Relaxed surfaces of AlB2 (P6/mmm)

Miller indices refer to the conventional cell with roughly a = 3.0 Å, c = 3.3 Å. A slab's termination, or an adsorbate's site, needn't be the most stable one. Unless it was free, the lattice is the bulk crystal's, which may come from another functional.

A (0001) slab (10 Al and 20 B atoms), relaxed in PBEsol:
30
Lattice="2.9974 0 0 0 5.1916 0 0 0 30.2443" pbc="T T F"
Al 0 0 7.074
B 0 1.727 8.625
B 0 3.465 8.625
B 1.499 0.871 8.685
B 1.499 4.321 8.685
Al 1.499 2.596 10.128
Al 0 0 10.214
B 1.499 0.867 11.879
B 0 1.732 11.865
B 0 3.46 11.865
B 1.499 4.325 11.879
Al 0 0 13.49
Al 1.499 2.596 13.475
B 1.499 0.864 15.127
B 0 1.732 15.117
B 0 3.46 15.117
B 1.499 4.327 15.127
Al 0 0 16.77
Al 1.499 2.596 16.755
B 1.499 0.864 18.379
B 0 1.729 18.366
B 0 3.462 18.366
B 1.499 4.328 18.379
Al 1.499 2.596 20.031
Al 0 0 20.116
B 1.499 0.869 21.62
B 0 1.725 21.559
B 0 3.467 21.559
B 1.499 4.322 21.62
Al 1.499 2.596 23.171

A (11-22) slab (10 Al and 20 B atoms), relaxed in PBEsol:
30
Lattice="4.4321 0 0 0 5.1916 0 0 0 23.856" pbc="T T F"
Al 0.044 0 7.101
B 2.318 0.821 7.062
B 2.318 4.37 7.062
Al 3.457 2.596 7.471
B 1.198 1.745 8.03
B 1.198 3.446 8.03
Al 2.456 0 9.199
B 0.246 0.867 9.225
B 0.246 4.324 9.225
Al 1.427 2.596 10.182
B 3.622 1.731 10.282
B 3.622 3.461 10.282
Al 0.389 0 11.396
B 2.607 0.862 11.396
B 2.607 4.329 11.396
B 1.568 1.733 12.459
Al 3.786 2.596 12.46
B 1.568 3.458 12.459
B 0.553 0.865 13.574
B 0.553 4.327 13.574
Al 2.747 0 13.674
B 3.928 1.729 14.631
B 3.928 3.463 14.631
Al 1.718 2.596 14.657
B 2.976 0.851 15.826
B 2.976 4.341 15.826
Al 0.718 0 16.385
B 1.856 1.775 16.794
Al 4.131 2.596 16.755
B 1.856 3.417 16.794

A (10-11) slab (8 Al and 16 B atoms), relaxed in PBEsol:
24
Lattice="2.9974 0 0 1.4987 4.171 0 0 0 28.8203" pbc="T T F"
B 1.499 0.899 7.135
Al 2.997 2.581 7.153
B 2.997 0.301 7.684
B 1.499 3.343 9.027
Al 1.499 0.992 9.34
B 2.997 2.803 9.698
B 2.997 1.711 11.046
Al 1.499 3.531 11.34
B 1.499 1.167 11.724
B 1.499 0.073 13.065
Al 2.997 1.893 13.392
B 1.499 3.703 13.737
B 1.499 2.613 15.084
Al 1.499 0.252 15.429
B 2.997 2.072 15.755
B 2.997 0.978 17.096
Al 1.499 2.785 17.48
B 1.499 0.434 17.774
B 2.997 3.513 19.123
Al 2.997 1.153 19.48
B 1.499 2.973 19.794
B 1.499 1.844 21.136
B 2.997 1.246 21.685
Al 2.997 3.735 21.667

A (11-20) slab (20 Al and 40 B atoms), relaxed in PBEsol:
60
Lattice="5.1916 0 0 0 6.5297 0 0 0 28.9069" pbc="T T F"
Al 2.596 6.476 7.04
B 0.797 5.333 7.148
B 4.395 5.333 7.148
Al 0 0.724 7.799
Al 0 3.469 8.142
B 1.747 1.753 8.4
B 3.445 1.753 8.4
B 1.748 4.909 8.519
B 3.444 4.909 8.519
Al 2.596 3.254 9.796
B 0.869 1.583 9.906
B 4.323 1.583 9.906
Al 2.596 6.527 9.876
B 0.864 4.857 10.008
B 4.328 4.857 10.008
Al 0 6.446 11.348
B 1.731 1.53 11.412
B 3.461 1.53 11.412
Al 0 3.169 11.373
B 1.731 4.767 11.502
B 3.461 4.767 11.502
B 0.863 1.49 12.91
B 4.329 1.49 12.91
Al 2.596 3.123 12.935
Al 2.596 6.385 12.935
B 0.863 4.746 13
B 4.329 4.746 13
B 1.731 1.475 14.411
B 3.461 1.475 14.411
Al 0 6.375 14.449
Al 0 3.11 14.458
B 1.731 4.74 14.496
B 3.461 4.74 14.496
B 0.863 1.481 15.907
B 4.329 1.481 15.907
Al 2.596 3.12 15.972
B 0.863 4.755 15.997
B 4.329 4.755 15.997
Al 2.596 6.388 15.972
B 1.731 1.502 17.405
B 3.461 1.502 17.405
B 1.731 4.795 17.495
B 3.461 4.795 17.495
Al 0 6.434 17.534
Al 0 3.182 17.559
B 0.864 1.592 18.899
B 4.328 1.592 18.899
Al 2.596 3.262 19.031
B 0.869 4.848 19.001
B 4.323 4.848 19.001
Al 2.596 6.519 19.111
B 1.748 1.644 20.388
B 3.444 1.644 20.388
B 1.747 5.018 20.507
B 3.445 5.018 20.507
Al 0 0.205 20.765
Al 0 3.989 21.108
B 0.797 2.068 21.759
B 4.395 2.068 21.759
Al 2.596 3.211 21.867

A (11-23) slab (24 Al and 48 B atoms), relaxed in PBEsol:
72
Lattice="5.1916 0 0 0 11.1129 0 0 0 24.4873" pbc="T T F"
B 1.791 1.161 7.173
B 3.4 1.161 7.173
Al 0 8.967 7.401
Al 0 6.382 7.516
Al 2.596 3.169 7.599
Al 0 2.104 7.853
B 1.76 5.274 7.905
B 3.432 5.274 7.905
B 0.857 10.985 7.866
B 4.335 10.985 7.866
Al 2.596 7.392 8.344
B 1.739 9.685 8.679
B 3.453 9.685 8.679
B 0.849 4.107 8.807
B 4.342 4.107 8.807
Al 2.596 0.724 9.205
B 0.859 8.447 9.566
B 4.333 8.447 9.566
B 1.73 2.918 9.745
B 3.461 2.918 9.745
Al 0 10.647 9.986
Al 2.596 5.12 10.074
B 0.865 1.664 10.54
B 4.327 1.664 10.54
B 1.729 7.249 10.488
B 3.462 7.249 10.488
Al 0 3.94 10.901
Al 2.596 9.367 10.886
B 1.731 0.421 11.383
B 3.461 0.421 11.383
B 0.867 6.048 11.378
B 4.325 6.048 11.378
Al 0 8.144 11.734
Al 2.596 2.645 11.839
B 0.862 10.29 12.193
B 4.329 10.29 12.193
B 1.733 4.858 12.294
B 3.458 4.858 12.294
Al 0 1.391 12.649
Al 2.596 7.005 12.753
B 0.865 3.615 13.104
B 4.327 3.615 13.104
B 1.729 9.101 13.11
B 3.463 9.101 13.11
Al 2.596 0.095 13.587
Al 0 5.782 13.602
B 1.731 2.371 13.947
B 3.461 2.371 13.947
B 0.866 7.899 14
B 4.325 7.899 14
Al 0 10.028 14.414
Al 2.596 4.502 14.502
B 0.865 1.117 14.742
B 4.326 1.117 14.742
B 1.737 6.702 14.921
B 3.455 6.702 14.921
Al 0 3.311 15.283
B 1.746 11.041 15.68
B 3.445 11.041 15.68
B 0.857 5.463 15.808
B 4.335 5.463 15.808
Al 0 7.756 16.143
Al 2.596 1.931 16.634
B 1.739 4.163 16.621
B 3.453 4.163 16.621
B 0.836 9.874 16.583
B 4.356 9.874 16.583
Al 0 0.867 16.888
Al 2.596 8.766 16.971
Al 2.596 6.181 17.086
B 0.805 2.875 17.314
B 4.387 2.875 17.314

A (21-33) slab (14 Al and 28 B atoms), relaxed in PBEsol:
42
Lattice="4.4321 0 0 -1.0135 7.8653 0 0 0 23.6361" pbc="T T F"
B 0.377 6.318 7.176
B 0.299 4.666 7.339
Al 2.466 5.509 7.251
Al 2.432 0.316 7.724
B 0.242 1.131 7.804
Al 1.418 2.918 7.884
B -0.74 7.345 7.994
B 3.595 3.874 8.399
B 3.588 2.176 8.625
B 2.663 6.623 9.23
Al 0.426 5.736 9.347
B 2.64 4.902 9.452
B 2.602 1.481 9.893
Al 0.408 0.656 9.985
B 1.613 7.636 10.145
B 1.591 4.196 10.629
Al 3.807 3.331 10.664
B 1.574 2.492 10.845
B 0.578 6.932 11.345
Al 2.796 6.056 11.48
B 0.584 5.218 11.599
B 0.549 1.782 12.037
Al 2.77 0.944 12.157
B 0.555 0.068 12.291
B -0.441 4.508 12.792
B 3.975 2.804 13.007
Al 1.759 3.669 12.972
B 2.939 7.229 13.491
B 2.964 5.519 13.743
Al 0.725 6.343 13.651
B 2.925 2.098 14.184
Al 0.708 1.264 14.289
B 2.902 0.377 14.407
B 1.978 4.823 15.011
B 1.971 3.125 15.237
B 0.86 7.52 15.642
Al -0.284 4.082 15.752
B 0.892 5.868 15.832
Al 3.134 6.684 15.912
B 0.835 2.334 16.297
Al 3.1 1.49 16.385
B 0.756 0.682 16.46

A (11-21) slab (20 Al and 40 B atoms), relaxed in PBEsol:
60
Lattice="5.1916 0 0 0 7.1848 0 0 0 27.5405" pbc="T T F"
Al 0 7.016 7.157
Al 2.596 0.744 7.564
B 0.818 1.93 7.693
B 4.373 1.93 7.693
B 1.754 5.75 7.685
B 3.437 5.75 7.685
Al 0 4.109 7.905
B 1.738 2.662 8.971
B 3.453 2.662 8.971
B 0.858 6.256 9.11
B 4.333 6.256 9.11
Al 2.596 4.745 9.495
Al 0 1.182 9.689
B 0.865 3.296 10.352
B 4.327 3.296 10.352
B 1.737 6.906 10.423
B 3.455 6.906 10.423
Al 2.596 1.804 10.95
Al 0 5.385 11.015
B 1.73 3.933 11.723
B 3.462 3.933 11.723
B 0.862 0.345 11.775
B 4.329 0.345 11.775
Al 0 2.466 12.393
Al 2.596 6.06 12.391
B 1.738 1.004 13.104
B 3.454 1.004 13.104
B 0.866 4.591 13.091
B 4.326 4.591 13.091
Al 2.596 3.114 13.747
Al 0 6.731 13.794
B 0.858 1.656 14.436
B 4.333 1.656 14.436
B 1.73 5.254 14.45
B 3.462 5.254 14.45
Al 2.596 0.194 15.147
Al 0 3.784 15.149
B 1.733 2.315 15.765
B 3.458 2.315 15.765
B 0.866 5.911 15.818
B 4.326 5.911 15.818
Al 2.596 4.459 16.525
Al 0 0.856 16.591
B 0.859 2.939 17.118
B 4.333 2.939 17.118
B 1.731 6.548 17.188
B 3.46 6.548 17.188
Al 2.596 1.478 17.852
Al 0 5.099 18.045
B 1.738 3.589 18.431
B 3.454 3.589 18.431
B 0.857 7.182 18.57
B 4.334 7.182 18.57
Al 2.596 5.735 19.635
B 1.778 0.73 19.847
B 3.414 0.73 19.847
B 0.841 4.095 19.855
B 4.35 4.095 19.855
Al 0 1.916 19.976
Al 2.596 2.829 20.384

A (11-23) slab (12 Al and 24 B atoms), relaxed in PBEsol with the first 15 atoms held:
36
Lattice="5.1916 0 0 2.5958 5.5565 0 0 0 24.047" pbc="T T F"
B 4.326 4.09 10.042
B 6.057 4.09 10.042
Al 2.596 0.706 10.482
B 1.731 2.878 10.923
B 3.461 2.878 10.923
Al 2.596 5.049 11.363
B 0.865 1.665 11.803
B 4.326 1.665 11.803
Al 5.192 3.837 12.244
B 1.731 0.452 12.684
B 3.461 0.452 12.684
Al 2.596 2.624 13.124
B 3.461 4.796 13.565
B 6.922 4.796 13.565
Al 5.192 1.411 14.005
Al 5.192 0.308 6.995
Al 2.596 3.317 7.086
B 4.348 2.258 7.501
B 6.036 2.258 7.501
Al 5.192 4.331 7.936
B 1.742 1.001 8.319
B 3.449 1.001 8.319
B 3.455 5.316 9.181
B 6.928 5.316 9.181
Al 5.192 1.958 9.599
B 4.332 3.545 14.361
B 6.051 3.545 14.361
Al 2.596 0.236 14.869
B 1.744 2.376 15.323
B 3.447 2.376 15.323
B 0.844 1.162 16.214
B 4.348 1.162 16.214
Al 2.596 4.453 16.18
Al 5.192 3.349 16.516
B 4.388 5.399 16.882
B 5.995 5.399 16.882
